Relaxed structures from a DFT study of Sc substituting for Al at the Σ3 (112)[1-10] symmetric tilt grain boundary in L12 Al3Sc

They can include metastable forms and reference structures, such as a clean host or a free molecule. Learned potentials proposed many of the starting structures, and made any amorphous part.

A slab (Al179Sc61, net moment 1.8 μB), relaxed in r2SCAN with the first 40 atoms held:
240
Lattice="11.5587 7.0782 0 -11.5587 7.0782 0 0 0 37.88" pbc="T T F"
Sc -2.837 4.815 17.928
Sc 2.929 4.818 17.918
Sc -2.837 11.892 17.928
Sc 2.929 11.896 17.918
Al -5.735 4.847 17.97
Al 0.047 4.75 18.023
Al 5.824 4.847 17.97
Al 0.047 11.828 18.023
Al -9.948 7.14 18.99
Al -1.516 7.138 18.99
Al 1.611 7.14 18.99
Al 10.043 7.139 18.99
Al -7.164 7.185 18.992
Al -4.304 7.18 18.992
Al 4.395 7.185 18.992
Al 7.255 7.18 18.992
Sc 0.047 2.251 20.009
Sc 0.047 9.329 20.009
Al -7.126 4.617 20.231
Al -4.346 4.615 20.234
Al 4.433 4.617 20.231
Al 7.213 4.615 20.234
Al -1.445 4.704 20.295
Al 1.534 4.707 20.292
Al -1.445 11.782 20.295
Al 1.534 11.785 20.292
Sc -2.911 2.212 20.728
Sc 2.998 2.212 20.741
Al -5.736 9.197 20.747
Al 5.823 9.198 20.747
Sc -2.911 9.29 20.728
Sc 2.998 9.29 20.741
Al -7.139 6.947 21.748
Al 4.42 6.946 21.748
Al -10.132 7.026 21.709
Al -1.352 7.026 21.714
Al 1.427 7.026 21.709
Al 10.207 7.026 21.714
Al -4.331 6.947 21.751
Al 7.228 6.947 21.751
Al -2.527 7.087 6.493
Al -0.003 0.588 6.593
Al 8.687 7.052 6.557
Al 5.772 7.518 6.565
Al 0.186 7.619 6.562
Al -5.442 7.051 6.664
Al 1.718 2.477 7.145
Al -1.716 2.472 7.196
Al -7.101 9.348 7.216
Al -1.54 9.517 7.201
Al 1.674 9.638 7.178
Al 4.373 9.628 7.237
Al -4.204 9.362 7.251
Al 7.252 9.541 7.293
Sc -0.064 4.919 7.452
Sc -0.023 12.041 7.48
Sc 5.939 4.878 7.565
Al -5.781 4.801 8.044
Sc 3.002 4.786 7.992
Sc -2.979 4.813 8.136
Sc 2.979 11.924 8.073
Sc -2.848 11.801 8.181
Al -10.034 7.209 8.805
Al 1.529 7.184 8.827
Al -7.166 7.204 8.918
Al -1.384 7.179 8.926
Al 4.387 7.208 8.877
Al 7.27 7.197 8.947
Al 10.115 7.198 8.914
Al -4.224 7.208 9.04
Al 2.96 2.447 9.702
Sc 0.047 2.485 9.675
Al 2.942 9.534 9.713
Sc 0.056 9.58 9.723
Al -2.865 2.441 9.771
Sc -5.704 9.545 9.793
Al -2.823 9.499 9.811
Sc 5.816 9.568 9.842
Al -1.348 4.856 10.494
Al 1.478 4.861 10.459
Al 4.413 4.86 10.488
Al -1.361 11.944 10.548
Al 1.452 11.965 10.494
Al -4.295 4.839 10.629
Al -7.205 4.853 10.598
Al 7.241 4.855 10.556
Al 0.054 0.142 11.391
Sc -8.632 7.215 11.434
Al -5.74 7.2 11.444
Al 0.071 7.208 11.394
Sc 2.938 7.209 11.418
Al 5.819 7.202 11.433
Sc -2.823 7.181 11.482
Sc 8.716 7.2 11.472
Al 1.483 2.49 12.232
Al 1.492 9.571 12.247
Al -1.383 2.482 12.255
Al 7.269 9.549 12.307
Al -7.177 9.561 12.266
Al -4.282 9.553 12.296
Al -1.374 9.553 12.278
Al 4.373 9.555 12.298
Al 2.929 4.836 13.046
Sc -5.736 4.846 13.097
Al -2.825 4.821 13.095
Sc 0.056 4.847 13.053
Sc 5.822 4.847 13.079
Al -2.834 11.905 13.081
Sc 0.048 11.929 13.068
Al 2.92 11.92 13.079
Al -10.073 7.22 13.933
Al -7.193 7.221 13.934
Al -4.279 7.216 13.949
Al -1.382 7.211 13.949
Al 1.493 7.213 13.929
Al 4.366 7.215 13.931
Al 7.277 7.216 13.945
Al 10.168 7.217 13.944
Sc -2.844 2.479 14.849
Al 0.048 2.48 14.797
Sc 2.939 2.488 14.823
Al -5.734 9.575 14.809
Sc -2.844 9.557 14.846
Al 0.047 9.555 14.806
Sc 2.936 9.563 14.84
Al 5.823 9.572 14.82
Al -7.185 4.872 15.55
Al 1.48 4.851 15.546
Al 4.376 4.871 15.543
Al -1.38 4.846 15.557
Al -4.282 4.867 15.557
Al 7.273 4.866 15.553
Al -1.387 11.928 15.557
Al 1.477 11.931 15.552
Sc -5.734 7.221 16.412
Sc 5.824 7.219 16.414
Sc 0.046 0.118 16.476
Al -8.611 7.222 16.455
Al -2.856 7.216 16.465
Sc 0.048 7.193 16.478
Al 2.949 7.217 16.453
Al 8.701 7.215 16.462
Al 1.545 2.397 17.447
Al -1.45 2.395 17.457
Al -1.449 9.473 17.454
Al 1.546 9.473 17.454
Al -7.156 9.507 17.557
Al -4.309 9.504 17.568
Al 4.404 9.506 17.56
Al 7.249 9.503 17.574
Al -2.857 4.577 22.625
Al 2.944 4.574 22.624
Al -2.857 11.655 22.625
Al 2.944 11.653 22.623
Sc -5.739 4.563 22.656
Sc 0.046 4.616 22.651
Sc 5.82 4.563 22.656
Sc 0.046 11.694 22.651
Al -1.382 2.222 23.289
Al 1.465 2.22 23.291
Al -4.29 9.28 23.35
Al -1.382 9.3 23.289
Al 1.465 9.298 23.291
Al 7.268 9.28 23.35
Al -7.175 9.281 23.355
Al 4.384 9.28 23.355
Sc -8.63 6.974 24.237
Al -5.73 6.966 24.233
Al 0.036 6.984 24.223
Sc 2.929 6.974 24.237
Al 5.828 6.966 24.233
Al 0.036 14.063 24.223
Sc -2.843 6.971 24.262
Sc 8.715 6.971 24.262
Al -7.177 4.61 25.11
Al -4.293 4.611 25.101
Al -1.399 4.611 25.089
Al 1.488 4.612 25.101
Al 4.381 4.61 25.111
Al 7.265 4.611 25.101
Al -1.399 11.69 25.089
Al 1.488 11.691 25.1
Al -2.841 2.235 25.895
Sc 0.035 2.249 25.861
Al 2.933 2.244 25.914
Sc -5.723 9.32 25.879
Al -2.841 9.313 25.895
Sc 0.035 9.328 25.861
Al 2.933 9.321 25.914
Sc 5.836 9.32 25.879
Al -10.11 6.968 26.729
Al -7.14 6.963 26.731
Al 1.448 6.968 26.728
Al 4.419 6.963 26.731
Al -4.29 6.959 26.797
Al -1.398 6.962 26.791
Al 7.269 6.959 26.797
Al 10.16 6.962 26.791
Sc -2.843 4.563 27.541
Sc -2.843 11.641 27.541
Al -5.717 4.586 27.649
Al 0.029 4.587 27.639
Sc 2.933 4.628 27.609
Al 5.842 4.586 27.65
Al 0.029 11.666 27.639
Sc 2.933 11.706 27.607
Al 1.449 2.273 28.44
Al -1.379 9.305 28.45
Al -7.139 9.352 28.442
Al 1.449 9.352 28.44
Al 4.42 9.353 28.442
Al -1.379 2.227 28.45
Al -4.306 9.303 28.455
Al 7.253 9.303 28.455
Al -8.625 7.112 28.992
Al 2.934 7.115 28.99
Al -2.843 6.848 29.329
Al 8.715 6.848 29.329
Sc -5.774 6.954 29.366
Sc 0.089 6.952 29.363
Sc 5.785 6.954 29.366
Sc 0.089 14.031 29.363
Al -7.058 4.491 30.185
Al -4.261 4.541 30.177
Al -1.426 4.542 30.18
Al 1.365 4.491 30.178
Al 4.502 4.49 30.185
Al 7.298 4.541 30.177
Al -1.426 11.621 30.18
Al 1.366 11.571 30.178
Sc -2.841 2.107 30.911
Sc 2.938 2.116 30.923
Al 0.013 2.339 30.923
Sc -2.84 9.186 30.911
Sc 2.938 9.194 30.923
Al -5.7 9.416 30.929
Al 0.013 9.418 30.922
Al 5.857 9.417 30.928
Al -8.632 6.219 31.405
Al 2.927 6.218 31.401
